Relaxed structures: MoSSe on GeH

In the stack, the two sheets are strained by up to about 3% to share a cell.

The stack (Ge18H18Mo13S13Se13), relaxed in r2SCAN+rVV10:
75
Lattice="11.8407 0 0 -5.9204 10.2544 0 0 0 23.76" pbc="T T F"
H 0 0 6.997
H 3.947 0 6.997
H 7.893 0 6.997
H -1.974 3.419 6.997
H 1.974 3.419 6.997
H 5.92 3.418 6.997
H -3.947 6.835 6.997
H 0 6.836 6.997
H 3.947 6.836 6.997
Ge 0 0 8.532
Ge 3.948 0 8.532
Ge 7.893 0.001 8.532
Ge -1.974 3.419 8.532
Ge 1.975 3.419 8.532
Ge 5.92 3.418 8.531
Ge -3.947 6.835 8.532
Ge 0 6.836 8.533
Ge 3.947 6.835 8.532
Ge 0 2.279 9.28
Ge 3.949 2.278 9.283
Ge 7.893 2.28 9.283
Ge -1.975 5.697 9.284
Ge 1.976 5.697 9.284
Ge 5.92 5.696 9.284
Ge -3.947 9.114 9.282
Ge 0 9.116 9.285
Ge 3.946 9.115 9.282
H 0.001 2.28 10.814
H 3.949 2.278 10.818
H 7.893 2.28 10.819
H -1.973 5.698 10.82
H 1.975 5.698 10.82
H 5.92 5.696 10.82
H -3.947 9.112 10.816
H 0 9.115 10.821
H 3.944 9.115 10.817
Se 5.319 0.434 13.556
Se 8.509 1.219 13.559
Se -0.146 2.009 13.568
Se 3.039 2.801 13.561
Se 6.23 3.588 13.555
Se -2.423 4.374 13.558
Se 0.762 5.164 13.558
Se 3.953 5.955 13.556
Se 7.143 6.745 13.557
Se -1.512 7.533 13.555
Se 1.678 8.32 13.555
Se 4.868 9.11 13.563
Se -3.788 9.902 13.564
Mo 0.31 0.17 15.241
Mo 3.498 0.96 15.238
Mo 6.686 1.748 15.236
Mo 9.873 2.536 15.239
Mo 1.22 3.326 15.24
Mo 4.409 4.114 15.236
Mo 7.596 4.903 15.236
Mo -1.057 5.692 15.236
Mo 2.131 6.48 15.236
Mo 5.32 7.269 15.237
Mo -3.333 8.058 15.237
Mo -0.145 8.847 15.235
Mo 3.043 9.635 15.238
S 5.32 0.433 16.745
S 8.507 1.221 16.745
S -0.146 2.01 16.747
S 3.042 2.8 16.746
S 6.23 3.588 16.744
S -2.423 4.377 16.745
S 0.765 5.166 16.746
S 3.953 5.954 16.746
S 7.141 6.743 16.745
S -1.511 7.532 16.745
S 1.676 8.321 16.745
S 4.864 9.109 16.747
S -3.788 9.899 16.746
